Relaxed structures: P-3m1 ZrTe2(0001) on Pnma PdGe(111)

7 cells of ZrTe2(0001) on 2 of PdGe(111), with [1-100] along [1-10]; the film is strained by +0.4% and −2.6% in the plane and +0.9% along its normal. The learned potential PET-MAD placed the film on the substrate, for up to three pairs of terminations. DFT then relaxed up to 6 Å on each side of the interface, with the rest of the substrate held and the rest of the film rigid, and the same atoms of each slab alone.

The interface (40 Ge, 40 Pd, 28 Te and 14 Zr atoms), relaxed in r2SCAN+rVV10:
122
Lattice="6.7545 0 0 3.0891 13.9608 0 0 0 38.4" pbc="T T F"
Ge 4.109 2.55 6.843
Ge 2.276 9.53 6.843
Ge 2.284 5.892 7.017
Ge 7.206 12.873 7.017
Ge 6.405 6.793 7.115
Ge 4.573 13.774 7.115
Pd 5.858 0.725 7.177
Pd 4.025 7.706 7.177
Pd 4.837 4.901 7.423
Pd 3.004 11.881 7.423
Ge 6.736 3.201 7.479
Ge 4.903 10.182 7.479
Pd 2.326 3.682 8.313
Pd 7.247 10.662 8.313
Pd 3.274 0.93 8.663
Pd 8.196 7.91 8.663
Ge 5.751 1.35 9.497
Ge 3.918 8.331 9.497
Pd 5.753 6.567 9.707
Pd 3.92 13.547 9.707
Ge 4.182 4.626 9.794
Ge 1.458 5.665 9.781
Ge 9.104 11.606 9.794
Ge 6.38 12.646 9.781
Pd 6.636 3.753 10.067
Pd 4.803 10.734 10.067
Ge 1.711 2.023 10.2
Ge 6.633 9.003 10.2
Pd 4.153 2.427 11.085
Pd 2.321 9.407 11.085
Pd 3.268 6.602 11.348
Pd 8.19 13.582 11.348
Ge 0.806 0.04 12.167
Ge 5.728 7.021 12.167
Pd 7.571 5.291 12.379
Pd 5.738 12.271 12.379
Ge 6.001 3.362 12.521
Ge 4.168 10.342 12.521
Ge 3.267 4.392 12.577
Ge 8.188 11.372 12.577
Pd 1.696 2.462 12.719
Pd 6.618 9.443 12.719
Ge 3.54 0.733 12.932
Ge 1.707 7.713 12.932
Pd 5.99 1.145 13.755
Pd 4.157 8.126 13.755
Pd 5.136 5.306 14.041
Pd 3.287 12.31 14.069
Ge 7.586 5.755 14.857
Ge 5.754 12.741 14.868
Pd 2.652 3.986 15.059
Pd 7.569 10.982 15.097
Ge 1.083 2.054 15.244
Ge 5.056 3.083 15.275
Ge 6.003 9.039 15.263
Ge 3.23 10.082 15.253
Pd 3.53 1.157 15.441
Pd 8.437 8.143 15.444
Ge 3.561 6.41 15.58
Ge 8.487 13.407 15.665
Pd 6.011 6.807 16.499
Pd 4.213 13.833 16.54
Pd 6.9 4.036 16.605
Pd 5.075 11.075 16.655
Ge 2.693 4.416 17.561
Ge 7.503 11.455 17.631
Pd 2.652 9.766 17.694
Pd 4.585 2.734 17.778
Ge 4.994 8.823 17.915
Ge 2.991 0.844 17.991
Ge 6.957 1.885 18.008
Pd 3.457 6.901 17.966
Ge 7.841 7.852 18.002
Pd 8.464 13.878 18.087
Ge 5.301 5.13 18.355
Ge 3.502 12.087 18.371
Pd 7.691 5.567 18.793
Pd 5.863 12.6 19.13
Pd 6.781 9.692 19.289
Pd 2.076 2.783 19.373
Te 4.87 10.847 21.141
Te 8.184 12.871 21.138
Te 1.56 0.829 21.172
Te 4.963 2.878 21.192
Te 4.857 6.844 21.242
Te 1.487 4.899 21.279
Te 8.343 8.856 21.31
Zr 6.076 0.889 23.017
Zr 2.674 2.825 22.971
Zr 6.01 8.835 23.003
Zr 2.598 10.948 23.006
Zr 5.945 12.856 22.987
Zr 5.942 4.831 23.072
Zr 2.647 6.878 23.11
Te 3.832 0.909 24.789
Te 7.185 2.875 24.799
Te 3.707 4.839 24.83
Te 7.092 6.869 24.817
Te 3.728 8.932 24.786
Te 7.061 10.892 24.758
Te 3.66 12.907 24.783
Te 1.579 0.924 27.978
Te 4.915 2.918 27.978
Te 1.497 4.913 27.978
Te 4.833 6.907 27.978
Te 8.169 8.902 27.978
Te 4.751 10.896 27.978
Te 8.087 12.89 27.978
Zr 6.071 0.927 29.764
Zr 2.653 2.922 29.764
Zr 5.989 4.916 29.764
Zr 2.57 6.91 29.764
Zr 5.906 8.905 29.764
Zr 2.488 10.899 29.764
Zr 5.824 12.894 29.764
Te 3.805 0.948 31.554
Te 7.141 2.943 31.554
Te 3.723 4.937 31.554
Te 7.059 6.931 31.554
Te 3.64 8.926 31.554
Te 6.976 10.92 31.554
Te 3.558 12.915 31.554

The strained slab of P-3m1 ZrTe2(0001) alone (28 Te and 14 Zr atoms), relaxed in r2SCAN+rVV10:
42
Lattice="6.7545 0 0 3.0891 13.9608 0 0 0 24" pbc="T T F"
Te 1.619 0.854 6.792
Te 4.955 2.849 6.792
Te 1.537 4.843 6.792
Te 4.873 6.837 6.793
Te 8.208 8.833 6.792
Te 4.791 10.826 6.793
Te 8.127 12.821 6.793
Zr 6.107 0.858 8.583
Zr 2.688 2.852 8.583
Zr 6.025 4.846 8.583
Zr 2.607 6.841 8.583
Zr 5.945 8.835 8.584
Zr 2.527 10.83 8.585
Zr 5.861 12.824 8.584
Te 3.846 0.883 10.367
Te 7.182 2.878 10.367
Te 3.764 4.872 10.367
Te 7.1 6.865 10.367
Te 3.683 8.86 10.367
Te 7.017 10.854 10.367
Te 3.6 12.851 10.367
Te 1.576 0.892 13.631
Te 4.912 2.887 13.631
Te 1.494 4.881 13.631
Te 4.83 6.876 13.631
Te 8.166 8.87 13.631
Te 4.748 10.864 13.631
Te 8.084 12.859 13.631
Zr 6.068 0.896 15.417
Zr 2.65 2.89 15.417
Zr 5.986 4.885 15.417
Zr 2.567 6.879 15.417
Zr 5.903 8.873 15.417
Zr 2.485 10.868 15.417
Zr 5.821 12.862 15.417
Te 3.802 0.917 17.208
Te 7.138 2.911 17.208
Te 3.72 4.906 17.208
Te 7.056 6.9 17.208
Te 3.637 8.894 17.208
Te 6.973 10.889 17.208
Te 3.555 12.883 17.208

The interface (40 Ge, 40 Pd, 28 Te and 14 Zr atoms), relaxed in r2SCAN+rVV10:
122
Lattice="6.7545 0 0 3.0891 13.9608 0 0 0 38.4" pbc="T T F"
Pd 3.42 0.651 6.715
Pd 8.342 7.631 6.715
Ge 5.806 1.217 6.994
Ge 3.974 8.197 6.994
Ge 4.082 4.598 7.331
Ge 1.536 5.316 7.291
Ge 9.004 11.578 7.331
Ge 6.458 12.297 7.291
Pd 5.788 6.42 7.422
Pd 3.955 13.401 7.422
Pd 6.574 3.592 7.638
Pd 4.741 10.573 7.638
Ge 1.679 1.942 7.805
Ge 6.6 8.922 7.805
Pd 4.178 2.433 8.703
Pd 2.345 9.413 8.703
Pd 3.29 6.622 8.979
Pd 8.212 13.602 8.979
Ge 0.798 0.045 9.761
Ge 5.72 7.026 9.761
Pd 7.577 5.29 9.94
Pd 5.744 12.271 9.94
Ge 6.028 3.355 10.091
Ge 3.268 4.388 10.098
Ge 4.195 10.335 10.091
Ge 8.19 11.368 10.098
Pd 1.702 2.452 10.336
Pd 6.624 9.432 10.336
Ge 3.535 0.717 10.507
Ge 8.457 7.697 10.507
Pd 5.986 1.149 11.361
Pd 4.154 8.129 11.361
Pd 5.11 5.316 11.626
Pd 3.278 12.296 11.626
Ge 7.56 5.728 12.449
Ge 5.728 12.709 12.449
Pd 2.649 3.999 12.662
Pd 7.571 10.979 12.662
Ge 1.079 2.069 12.803
Ge 6.001 9.05 12.803
Ge 5.099 3.099 12.86
Ge 3.267 10.08 12.86
Pd 3.529 1.17 13.002
Pd 8.451 8.15 13.002
Ge 3.54 6.421 13.214
Ge 8.461 13.401 13.214
Pd 5.988 6.825 14.049
Pd 4.161 13.815 14.033
Pd 6.953 4.041 14.337
Pd 5.129 11.015 14.327
Ge 2.683 4.465 15.145
Ge 7.602 11.44 15.161
Pd 2.673 9.696 15.335
Pd 4.503 2.716 15.366
Ge 2.935 0.771 15.533
Ge 6.942 1.814 15.521
Ge 7.861 7.745 15.517
Ge 5.1 8.795 15.562
Pd 3.558 6.873 15.703
Pd 8.465 13.859 15.709
Ge 3.568 12.122 15.942
Ge 5.387 5.13 15.97
Pd 7.878 5.532 16.761
Pd 6.037 12.501 16.754
Pd 6.957 9.685 16.946
Pd 2.027 2.786 16.953
Ge 4.393 3.145 17.934
Ge 2.639 10.143 17.878
Pd 6.367 1.535 17.955
Pd 4.554 8.483 18.055
Ge 2.101 0.593 18.248
Ge 2.849 6.739 18.234
Pd 3.511 12.686 18.344
Pd 5.314 5.663 18.392
Ge 7.006 7.54 18.362
Ge 7.777 13.775 18.362
Ge 7.109 3.868 18.559
Ge 5.299 10.85 18.57
Pd 7.641 11.44 18.967
Pd 2.722 4.474 19.26
Te 4.688 5.165 21.208
Te 4.698 1.105 21.349
Te 1.284 3.073 21.261
Te 7.895 7.217 21.294
Te 4.374 13.062 21.347
Te 4.515 9.143 21.35
Te 7.823 11.143 21.515
Zr 2.342 5.166 22.987
Zr 2.444 1.11 23.125
Zr 5.75 3.176 23.076
Zr 5.663 7.162 23.142
Zr 2.265 9.093 23.172
Zr 5.504 11.121 23.229
Zr 8.924 13.187 23.232
Te 3.481 3.207 24.816
Te 6.861 5.154 24.838
Te 6.93 1.25 24.911
Te 3.399 7.089 24.887
Te 6.731 9.126 24.942
Te 3.261 11.135 24.98
Te 6.628 13.15 24.967
Te 4.622 1.192 28.088
Te 1.204 3.187 28.088
Te 4.54 5.181 28.088
Te 7.876 7.176 28.088
Te 4.458 9.17 28.088
Te 7.794 11.164 28.088
Te 4.375 13.159 28.088
Zr 2.359 1.196 29.874
Zr 5.696 3.19 29.874
Zr 2.277 5.185 29.874
Zr 5.613 7.179 29.874
Zr 2.195 9.173 29.874
Zr 5.531 11.168 29.874
Zr 8.867 13.162 29.874
Te 6.848 1.217 31.665
Te 3.429 3.211 31.665
Te 6.766 5.205 31.665
Te 3.347 7.2 31.665
Te 6.683 9.194 31.665
Te 3.265 11.189 31.665
Te 6.601 13.183 31.665

The interface (40 Ge, 40 Pd, 28 Te and 14 Zr atoms), relaxed in r2SCAN+rVV10:
122
Lattice="6.7545 0 0 3.0891 13.9608 0 0 0 38.4" pbc="T T F"
Pd 2.37 3.693 6.577
Pd 7.292 10.674 6.577
Pd 3.413 0.865 6.921
Pd 8.335 7.846 6.921
Ge 5.782 1.365 7.286
Ge 3.95 8.345 7.286
Ge 4.252 4.627 7.714
Ge 1.375 5.603 7.732
Pd 5.761 6.575 7.741
Ge 9.174 11.607 7.714
Ge 6.296 12.583 7.732
Pd 3.929 13.556 7.741
Pd 6.551 3.686 8.041
Pd 4.719 10.667 8.041
Ge 1.666 1.998 8.178
Ge 6.588 8.978 8.178
Pd 4.227 2.427 9.116
Pd 2.394 9.408 9.116
Pd 3.265 6.621 9.233
Pd 8.187 13.601 9.233
Ge 0.788 0.031 10.138
Ge 5.709 7.012 10.138
Pd 7.592 5.311 10.318
Pd 5.759 12.292 10.318
Ge 6.046 3.372 10.49
Ge 3.28 4.42 10.455
Ge 4.213 10.352 10.49
Ge 8.202 11.4 10.455
Pd 1.718 2.466 10.676
Pd 6.639 9.446 10.676
Ge 3.546 0.717 10.861
Ge 1.713 7.698 10.861
Pd 5.99 1.145 11.693
Pd 4.157 8.126 11.693
Pd 5.11 5.316 11.992
Pd 3.278 12.296 11.992
Ge 7.56 5.728 12.816
Ge 5.728 12.709 12.816
Pd 2.649 3.999 13.028
Pd 7.571 10.979 13.028
Ge 1.079 2.069 13.17
Ge 5.099 3.099 13.226
Ge 6.001 9.05 13.17
Ge 3.267 10.08 13.226
Pd 3.529 1.17 13.368
Pd 8.451 8.15 13.368
Ge 3.54 6.421 13.58
Ge 8.461 13.401 13.58
Pd 5.996 6.828 14.395
Pd 4.16 13.819 14.434
Pd 6.955 4.036 14.7
Pd 5.117 11.033 14.692
Ge 7.585 11.46 15.535
Ge 2.671 4.439 15.552
Pd 4.516 2.724 15.729
Pd 2.67 9.696 15.726
Ge 2.942 0.792 15.898
Ge 7.843 7.767 15.89
Ge 5.11 8.797 15.876
Ge 6.959 1.849 15.981
Pd 3.522 6.878 16.019
Pd 8.477 13.891 16.069
Ge 5.386 5.153 16.308
Ge 3.507 12.098 16.31
Pd 7.898 5.552 17.146
Pd 5.996 12.528 17.141
Pd 6.959 9.779 17.34
Pd 2.084 2.761 17.43
Pd 4.486 8.444 18.238
Ge 4.399 3.277 18.296
Ge 2.524 10.141 18.329
Pd 6.334 1.558 18.436
Ge 3.003 6.491 18.612
Ge 7.049 7.613 18.608
Ge 7.78 13.669 18.555
Ge 1.991 0.537 18.703
Pd 5.414 5.695 18.723
Pd 3.34 12.618 18.729
Ge 5.183 10.792 18.831
Ge 7.266 3.916 18.972
Te 2.394 4.304 21.403
Te 2.581 0.35 21.532
Te 5.906 2.273 21.463
Te 5.767 6.27 21.455
Te 2.396 8.31 21.453
Te 5.754 10.361 21.516
Te 9.144 12.331 21.468
Zr 4.708 4.236 23.241
Zr 8.064 6.285 23.249
Zr 4.854 0.317 23.308
Zr 1.377 2.318 23.308
Zr 4.643 8.254 23.253
Zr 8.085 10.296 23.26
Zr 4.595 12.329 23.353
Te 6.966 4.318 25.037
Te 3.578 6.261 25.011
Te 6.921 8.296 24.999
Te 0.342 0.324 25.105
Te 3.664 2.3 25.064
Te 3.548 10.26 25.054
Te 6.888 12.251 25.062
Te 2.613 0.284 28.223
Te 5.949 2.279 28.223
Te 2.53 4.273 28.223
Te 5.866 6.268 28.223
Te 2.448 8.262 28.223
Te 5.784 10.256 28.223
Te 9.12 12.251 28.223
Zr 4.876 0.281 30.009
Zr 1.457 2.275 30.009
Zr 4.793 4.27 30.009
Zr 8.129 6.264 30.009
Zr 4.711 8.258 30.009
Zr 8.047 10.253 30.009
Zr 4.629 12.247 30.009
Te 0.387 0.26 31.8
Te 3.723 2.254 31.8
Te 7.059 4.249 31.8
Te 3.641 6.243 31.8
Te 6.977 8.238 31.8
Te 3.559 10.232 31.8
Te 6.895 12.226 31.8
